Relaxed structures: I-42d ZnSnAs2(100) on P212121 As2O5(100)

2 cells of ZnSnAs2(100) on 2 of As2O5(100), with [001] along [011]; the film is strained by +4.6% and +2.4% in the plane and −3.7% along its normal. The learned potential PET-MAD placed the film on the substrate, for up to three pairs of terminations. DFT then relaxed up to 6 Å on each side of the interface, with the rest of the substrate held and the rest of the film rigid, and the same atoms of each slab alone.

The strained slab of I-42d ZnSnAs2(100) alone (64 As, 32 Sn and 32 Zn atoms), relaxed in r2SCAN+rVV10:
128
Lattice="8.477 8.6553 0 -8.477 8.6553 0 0 0 34.56" pbc="T T F"
Sn 6.07 9.487 6.528
Sn -2.374 14.165 6.765
Zn -3.34 5.338 7.623
Zn 0.862 9.674 7.639
As 0.84 7.359 7.734
As -3.412 7.67 7.704
As -3.304 11.842 7.793
As 0.875 12.026 7.757
As 0.672 16.002 7.791
As 4.937 7.529 8
As 5.102 11.69 7.987
As -0.092 0.878 8.086
Zn 7.012 7.371 9.341
Sn -5.561 7.516 9.302
Sn -1.246 7.622 9.286
Zn 2.784 7.571 9.26
Sn -1.243 11.849 9.37
Sn 2.886 11.843 9.45
Zn -4.916 11.91 9.582
Zn -1.772 3.299 9.773
As 2.971 5.412 10.599
As 7.24 9.695 10.607
As -5.423 9.766 10.739
As -1.332 5.415 10.804
As 2.89 9.575 10.798
As -1.147 14.084 10.832
As -1.26 9.706 10.944
As 2.984 14.045 10.937
Sn 0.858 1.043 12.209
Zn -3.371 5.371 12.202
Sn 0.867 5.37 12.208
Sn 5.096 5.371 12.209
Zn -3.379 9.694 12.201
Zn 0.868 9.699 12.202
Sn 5.105 9.698 12.208
Zn 0.859 14.021 12.201
As -3.375 7.533 13.451
As 0.863 11.861 13.451
As 0.947 7.629 13.596
As -3.461 11.765 13.595
As 5.186 11.957 13.596
As 0.778 16.093 13.595
As 0.863 3.207 13.745
As 5.101 7.534 13.745
Zn -1.26 3.202 15.019
Zn 2.987 3.208 15.019
Sn -5.491 7.534 15.026
Sn -1.262 7.535 15.026
Zn 2.978 7.53 15.019
Zn 7.226 7.535 15.019
Sn -1.253 11.862 15.026
Sn 2.977 11.862 15.026
As 2.982 5.369 16.268
As 7.221 9.697 16.268
As -1.342 5.274 16.413
As 2.897 9.602 16.413
As -5.411 9.793 16.414
As -1.172 14.121 16.414
As -1.256 9.698 16.562
As 2.982 14.026 16.562
Sn 0.858 1.043 17.844
Zn -3.371 5.371 17.837
Sn 0.867 5.37 17.843
Sn 5.096 5.371 17.844
Zn -3.379 9.694 17.836
Zn 0.868 9.699 17.837
Sn 5.105 9.698 17.843
Zn 0.859 14.021 17.836
As -3.375 7.533 19.086
As 0.863 11.861 19.086
As 0.947 7.629 19.232
As -3.461 11.765 19.231
As 5.186 11.957 19.232
As 0.778 16.093 19.231
As 0.863 3.207 19.38
As 5.101 7.534 19.38
Zn -1.26 3.202 20.654
Zn 2.987 3.208 20.655
Sn -5.491 7.534 20.661
Sn -1.262 7.535 20.662
Zn 2.978 7.53 20.654
Zn 7.226 7.535 20.655
Sn -1.253 11.862 20.661
Sn 2.977 11.862 20.662
As 2.982 5.369 21.904
As 7.221 9.697 21.904
As -1.342 5.274 22.049
As 2.897 9.602 22.049
As -5.411 9.793 22.049
As -1.172 14.121 22.049
As -1.256 9.698 22.198
As 2.982 14.026 22.198
Sn 0.858 1.043 23.48
Zn -3.371 5.371 23.473
Sn 0.867 5.37 23.479
Sn 5.096 5.371 23.48
Zn -3.379 9.694 23.472
Zn 0.868 9.699 23.473
Sn 5.105 9.698 23.479
Zn 0.859 14.021 23.472
As -3.403 7.529 24.674
As 0.835 11.857 24.674
As 0.954 7.632 24.861
As -3.458 11.773 24.855
As 5.192 11.96 24.861
As 0.781 16.101 24.855
As 0.881 3.205 25.034
As 5.12 7.533 25.034
Zn -1.259 3.149 26.302
Zn 2.979 7.476 26.302
Sn -5.489 7.61 26.318
Sn -1.302 7.629 26.255
Sn -1.25 11.938 26.318
Sn 2.936 11.957 26.255
Zn -5.439 11.698 26.355
Zn -1.201 16.026 26.355
As -0.832 1.011 27.706
As -1.46 5.348 27.745
As 3.407 5.339 27.706
As 2.778 9.675 27.745
Sn 1.01 5.329 27.825
Sn 5.249 9.656 27.825
As -5.723 9.729 27.859
As -1.064 9.738 27.86
As -1.484 14.056 27.859
As 3.174 14.066 27.86
Zn -3.41 9.752 27.999
Zn 0.828 14.079 27.999

The interface (128 As, 160 O, 32 Sn and 32 Zn atoms), relaxed in r2SCAN+rVV10:
352
Lattice="8.477 8.6553 0 -8.477 8.6553 0 0 0 56" pbc="T T F"
O -1.017 2.212 6.807
O -1.017 10.867 6.807
O -6.885 9.891 7.702
O 1.593 9.891 7.702
O -4.126 9.823 7.754
O 4.351 9.823 7.754
O -6.589 8.498 7.903
O 1.888 8.498 7.903
As -0.155 1.661 8.042
As -0.155 10.317 8.042
As -2.916 5.019 8.075
As -2.916 13.674 8.075
O -4.193 12.564 8.671
O 4.284 12.564 8.671
O -0.463 8.764 8.768
O 8.014 8.764 8.768
O -3.506 6.494 9.028
O 4.971 6.494 9.028
As -4.002 10.846 8.98
As 4.475 10.846 8.98
O -1.595 4.634 9.15
O -1.595 13.29 9.15
O 0.086 2.736 9.375
As -7.449 7.979 9.402
As 1.028 7.979 9.402
O 0.086 11.391 9.375
O -2.397 10.742 9.641
O 6.08 10.742 9.641
O -6.197 6.628 9.656
O 2.28 6.628 9.656
O -0.153 6.819 9.986
O -0.153 15.474 9.986
As -4.595 6.777 10.277
As 3.882 6.777 10.277
O -5.177 10.807 10.262
O 3.3 10.807 10.262
As -1.333 3.337 10.365
As -1.333 11.992 10.365
O -4.367 8.427 10.625
O 4.11 8.427 10.625
O -7.048 9.053 10.645
O 1.429 9.053 10.645
O -0.047 4.377 11.241
O -0.047 13.032 11.241
O -2.7 3.91 11.41
O -2.701 12.565 11.41
As -0.275 6.02 11.493
As -5.506 9.556 11.515
As 2.971 9.556 11.515
As -0.275 14.675 11.493
O -0.953 2.022 11.592
O -4.457 5.786 11.635
O 4.021 5.786 11.635
O -0.953 10.678 11.592
O -1.886 6.431 11.85
O -1.885 15.087 11.85
O 1.916 2.174 12.319
O 1.916 10.83 12.319
O -4.03 10.095 12.433
O 4.447 10.095 12.433
O 0.958 6.446 12.537
O 0.958 15.101 12.537
As -2.955 5.154 12.649
As -2.955 13.81 12.649
As 0.282 1.867 12.712
As 0.282 10.522 12.712
O -5.79 8.304 12.789
O 2.687 8.304 12.789
O 0.039 0.206 12.991
O 0.039 8.861 12.991
O -4.2 12.777 13.475
O 4.277 12.777 13.475
O -1.555 4.696 13.684
O -1.555 13.351 13.684
As -7.186 7.803 13.802
As 1.29 7.803 13.802
As -3.958 11.111 13.773
As 4.519 11.111 13.773
O -3.315 6.545 13.86
O 5.162 6.545 13.86
O 0.182 2.88 14.043
O 0.183 11.535 14.043
O -2.326 10.832 14.193
O 6.151 10.832 14.193
O -6.151 6.505 14.59
O 2.326 6.505 14.59
O -0.182 7.207 14.74
O -0.182 15.863 14.74
O -5.162 10.872 14.924
O 3.315 10.872 14.924
As -1.29 3.476 14.981
As -4.519 6.784 15.01
As 3.958 6.784 15.01
As -1.291 12.131 14.981
O -6.922 9.024 15.1
O 1.555 9.024 15.1
O -4.277 8.449 15.309
O 4.2 8.449 15.309
O -0.039 4.534 15.792
O -0.039 13.189 15.792
O -2.683 3.959 16.001
O -2.683 12.614 16.001
As -0.28 6.199 16.091
As -5.529 9.507 16.12
As 2.948 9.507 16.12
As -0.28 14.855 16.091
O -0.924 2.111 16.177
O -0.924 10.766 16.177
O -4.421 5.776 16.361
O 4.056 5.776 16.361
O -1.912 6.478 16.511
O -1.912 15.134 16.511
O 1.912 2.151 16.908
O 1.912 10.806 16.908
O -4.056 10.103 17.058
O 4.421 10.103 17.058
O 0.924 6.438 17.241
O 0.924 15.094 17.241
As 0.28 1.872 17.328
As -2.948 5.18 17.299
As 0.28 10.527 17.328
As -2.948 13.835 17.299
O -5.794 8.287 17.418
O 2.683 8.287 17.418
O 0.039 0.206 17.626
O 0.039 8.861 17.626
O -4.2 12.777 18.11
O 4.277 12.777 18.11
O -1.555 4.696 18.319
O -1.555 13.351 18.319
As -7.186 7.803 18.437
As 1.29 7.803 18.437
As -3.958 11.111 18.409
As 4.519 11.111 18.409
O -3.315 6.545 18.495
O 5.162 6.545 18.495
O 0.182 2.88 18.678
O 0.183 11.535 18.678
O -2.326 10.832 18.828
O 6.151 10.832 18.828
O -6.151 6.505 19.225
O 2.326 6.505 19.225
O -0.182 7.207 19.375
O -0.182 15.863 19.375
As -1.29 3.476 19.617
As -4.519 6.784 19.645
As 3.958 6.784 19.645
O -5.162 10.872 19.559
O 3.315 10.872 19.559
As -1.291 12.131 19.617
O -6.922 9.024 19.735
O 1.555 9.024 19.735
O -4.277 8.449 19.944
O 4.2 8.449 19.944
O -0.023 4.516 20.414
O -0.053 13.197 20.435
O -2.646 3.925 20.674
As -0.251 6.174 20.701
O -2.669 12.653 20.654
As -0.275 14.862 20.734
O -0.882 2.087 20.776
As -5.534 9.496 20.753
As 2.941 9.501 20.754
O -4.414 5.71 20.919
O -0.962 10.781 20.855
O 4.073 5.853 21.045
O -1.881 6.448 21.054
O -1.885 15.156 21.233
O 1.836 10.773 21.523
O 1.931 2.107 21.55
O -4.077 10.09 21.748
O 4.364 10.137 21.694
As -2.927 5.213 21.902
O 0.919 6.351 21.894
As 0.241 10.382 21.938
O 0.91 15.056 21.907
As 0.286 1.858 21.959
O -5.79 8.228 22.002
O 2.653 8.268 22.024
As -2.958 13.864 21.973
O 0.053 0.18 22.237
O 0.003 8.724 22.182
O -4.191 12.793 22.741
O 4.285 12.844 22.733
O -3.313 6.755 22.877
As 4.523 11.181 23.009
O -1.575 13.332 23.028
O -1.659 4.782 23.061
As 1.284 7.718 23.054
As -7.177 7.801 23.056
As -3.937 11.137 23.053
O 0.181 2.846 23.288
O 5.183 6.471 23.329
O 6.144 10.822 23.347
O 0.143 11.162 23.448
O -2.327 10.867 23.485
O 2.393 6.531 23.873
O -6.032 6.591 23.881
O 3.19 10.992 24.048
As -4.394 6.974 24.114
O -0.094 7.131 24.105
O -6.835 9.12 24.242
As -1.135 12.113 24.206
O -0.018 15.905 24.155
As -1.353 3.471 24.286
O 1.521 9.001 24.31
As 3.976 6.905 24.424
O -4.994 11.033 24.371
O 4.212 8.625 24.453
O -4.161 8.587 24.586
O 0.255 13.169 24.689
As 2.88 9.643 25.176
O -3.915 5.9 25.332
As -5.567 9.575 25.347
O -3.153 3.283 25.382
As -0.023 14.706 25.383
As 0.069 6.496 25.693
O 0.425 4.915 25.781
O -1.614 11.725 25.772
O -1.627 14.801 25.872
O 3.976 6.444 26.026
O -1.535 6.924 26.331
O 1.106 14.742 26.592
As 0.631 2.379 26.665
O 0.947 7.474 26.827
As -3.458 3.727 27.014
As -3.27 6.284 27.003
Sn 6.21 7.36 27.483
Zn 2.831 7.304 27.65
Zn -1.086 12.059 27.619
As 0.047 0.185 27.706
Sn -5.964 7.496 27.674
Sn 2.364 11.963 27.732
Zn -0.677 7.694 28.126
Zn 2.424 3.017 28.262
Sn -1.123 3.343 28.286
As 3.066 5.261 29.027
As 3.162 9.544 28.986
As -1.045 9.889 29.001
As -1.107 14.045 29.068
As -5.309 9.65 29.292
As 3 14.05 29.367
As -1.169 5.663 29.461
As -1.024 1.165 29.717
Zn 5.096 9.638 30.573
Sn 1.094 9.714 30.617
Sn -3.226 13.995 30.625
Zn 0.909 14.054 30.631
Zn -3.382 5.41 30.691
Sn -3.149 9.732 30.664
Sn 1.08 5.397 30.751
Zn -7.264 9.715 30.77
As 5.259 11.877 31.912
As 1.02 16.205 31.912
As 1.106 3.126 32.056
As -3.133 7.454 32.056
As 5.175 7.645 32.057
As 0.937 11.973 32.057
As 1.021 7.55 32.206
As -3.218 11.878 32.206
Sn -1.102 3.223 33.486
Zn 3.135 3.224 33.48
Zn 3.144 7.546 33.48
Sn -5.341 7.55 33.486
Zn -1.103 7.551 33.48
Sn 7.384 7.551 33.487
Zn -1.095 11.874 33.48
Sn 3.145 11.879 33.487
As 3.14 5.386 34.729
As -1.099 9.713 34.729
As -1.183 5.481 34.875
As 3.225 9.618 34.874
As -5.421 9.809 34.875
As -1.013 13.945 34.874
As 7.379 9.714 35.023
As 3.14 14.042 35.023
Zn 1.024 1.055 36.297
Zn -3.214 5.382 36.297
Sn 1.026 5.387 36.305
Sn 5.256 5.386 36.304
Sn -3.212 9.715 36.305
Sn 1.017 9.714 36.304
Zn 5.254 9.715 36.298
Zn 1.016 14.043 36.298
As 5.259 11.877 37.547
As 1.02 16.205 37.547
As 1.106 3.126 37.692
As -3.133 7.454 37.692
As 5.175 7.645 37.692
As 0.937 11.973 37.692
As 1.021 7.55 37.841
As -3.218 11.878 37.841
Sn -1.102 3.223 39.122
Zn 3.135 3.224 39.116
Zn 3.144 7.546 39.115
Sn -5.341 7.55 39.122
Zn -1.103 7.551 39.116
Sn 7.384 7.551 39.123
Zn -1.095 11.874 39.115
Sn 3.145 11.879 39.123
As 3.14 5.386 40.365
As -1.099 9.713 40.365
As -1.183 5.481 40.51
As 3.225 9.618 40.509
As -5.421 9.809 40.51
As -1.013 13.945 40.509
As 7.379 9.714 40.659
As 3.14 14.042 40.659
Zn 1.024 1.055 41.933
Zn -3.214 5.382 41.933
Sn 1.026 5.387 41.94
Sn 5.256 5.386 41.94
Sn -3.212 9.715 41.94
Sn 1.017 9.714 41.94
Zn 5.254 9.715 41.933
Zn 1.016 14.043 41.933
As 5.259 11.877 43.182
As 1.02 16.205 43.182
As 1.106 3.126 43.327
As -3.133 7.454 43.327
As 5.175 7.645 43.328
As 0.937 11.973 43.328
As 1.021 7.55 43.476
As -3.218 11.878 43.476
Zn 3.152 3.254 44.726
Zn -1.086 7.582 44.726
Sn 7.378 7.578 44.724
Sn 3.139 11.905 44.724
Sn -1.108 3.296 44.776
Zn 3.142 7.516 44.764
Sn -5.347 7.624 44.776
Zn -1.097 11.844 44.764
As 3.125 5.331 45.956
As -1.114 9.659 45.956
As 3.15 9.702 46.092
As -1.089 14.029 46.092
As -0.894 5.546 46.211
As -5.133 9.873 46.211
As 7.228 9.73 46.364
As 2.99 14.058 46.364
Zn 1.078 1.185 46.773
Zn -3.161 5.513 46.773
Zn 5.003 9.013 47.465
Zn 0.765 13.341 47.465
Sn 0.964 9.607 47.588
Sn -3.274 13.935 47.588
Sn 1.331 5.045 47.919
Sn -2.907 9.372 47.919
As 4.373 7.393 49.137
As 1.891 7.473 49.066
As 0.135 11.72 49.137
As -2.348 11.801 49.066

The strained slab of I-42d ZnSnAs2(100) alone (64 As, 32 Sn and 32 Zn atoms), relaxed in r2SCAN+rVV10:
128
Lattice="8.477 8.6553 0 -8.477 8.6553 0 0 0 35.84" pbc="T T F"
As -3.277 4.044 6.545
As -7.512 8.374 6.543
As 1.041 2.222 6.553
As -3.198 6.547 6.554
Sn -1.075 3.071 8.024
Sn -5.314 7.398 8.025
Sn 7.2 7.699 8.054
Sn 2.959 12.025 8.056
Zn 2.698 2.939 8.21
Zn -1.54 7.266 8.21
Zn 4.391 7.529 8.444
Zn 0.15 11.858 8.442
As 3.444 5.243 9.107
As -0.795 9.57 9.107
As 3.531 9.672 9.327
As -0.708 14.001 9.327
As -0.841 5.301 9.447
As -5.079 9.629 9.446
As -0.936 1.038 9.74
As -5.175 5.364 9.74
Zn -2.946 5.29 10.818
Sn 1.367 5.308 10.823
Zn -7.185 9.617 10.818
Sn -2.872 9.635 10.823
Sn 1.32 9.563 10.782
Sn -2.918 13.891 10.782
Zn 5.43 9.645 10.898
Zn 1.191 13.972 10.898
As -2.965 3.127 12.076
As -7.203 7.454 12.076
As 1.359 3.031 12.221
As -2.879 7.359 12.221
As 5.429 7.55 12.222
As 1.19 11.878 12.222
As 1.274 7.455 12.37
As -2.964 11.783 12.37
Zn -0.85 7.456 13.645
Zn 3.397 7.451 13.644
Zn -5.088 11.784 13.645
Zn -0.841 11.779 13.644
Sn -0.849 3.127 13.651
Sn -5.087 7.455 13.651
Sn 3.399 11.783 13.652
Sn -0.839 16.111 13.652
As 3.393 5.29 14.894
As -0.845 9.618 14.894
As -0.929 5.386 15.04
As 3.479 9.523 15.039
As -5.167 9.714 15.04
As -0.76 13.85 15.039
As -0.845 0.964 15.188
As -5.083 5.292 15.188
Zn -2.961 5.287 16.462
Sn 1.28 5.292 16.47
Zn -7.199 9.615 16.462
Sn -2.959 9.62 16.47
Sn 1.271 9.619 16.469
Zn 5.508 9.62 16.463
Sn -2.968 13.947 16.469
Zn 1.27 13.948 16.463
As -2.965 3.127 17.712
As -7.203 7.454 17.712
As 1.359 3.031 17.857
As -2.879 7.359 17.857
As 5.429 7.55 17.857
As 1.19 11.878 17.857
As 1.274 7.455 18.006
As -2.964 11.783 18.006
Sn -0.849 3.127 19.287
Sn -5.087 7.455 19.287
Zn -0.85 7.456 19.281
Zn 3.397 7.451 19.28
Zn -5.088 11.784 19.281
Zn -0.841 11.779 19.28
Sn 3.399 11.783 19.288
Sn -0.839 16.111 19.288
As 3.393 5.29 20.53
As -0.845 9.618 20.53
As -0.929 5.386 20.675
As 3.479 9.523 20.674
As -5.167 9.714 20.675
As -0.76 13.85 20.674
As -0.845 0.964 20.824
As -5.083 5.292 20.824
Zn -2.961 5.287 22.098
Sn 1.28 5.292 22.105
Zn -7.199 9.615 22.098
Sn -2.959 9.62 22.105
Sn 1.271 9.619 22.105
Zn 5.508 9.62 22.098
Sn -2.968 13.947 22.105
Zn 1.27 13.948 22.098
As -2.965 3.127 23.347
As -7.203 7.454 23.347
As 1.359 3.031 23.492
As -2.879 7.359 23.492
As 5.429 7.55 23.493
As 1.19 11.878 23.493
As 1.274 7.455 23.641
As -2.964 11.783 23.641
Sn -0.855 3.201 24.941
Zn 3.396 7.421 24.929
Sn -5.093 7.529 24.941
Zn -0.832 7.486 24.891
Zn -0.843 11.749 24.929
Zn -5.071 11.814 24.891
Sn 3.393 11.81 24.889
Sn -0.846 16.138 24.889
As 3.378 5.236 26.121
As -0.86 9.563 26.121
As 3.403 9.607 26.257
As -0.835 13.934 26.257
As -0.641 5.45 26.376
As -4.879 9.778 26.376
As 7.482 9.635 26.529
As 3.243 13.963 26.529
Zn -2.907 5.418 26.938
Zn -7.146 9.745 26.938
Zn 5.257 8.918 27.63
Zn 1.018 13.245 27.63
Sn 1.218 9.512 27.753
Sn -3.02 13.84 27.753
Sn 1.585 4.949 28.084
Sn -2.654 9.277 28.084
As 2.144 7.378 29.23
As -2.094 11.706 29.23
As 4.627 7.298 29.302
As 0.388 11.625 29.302
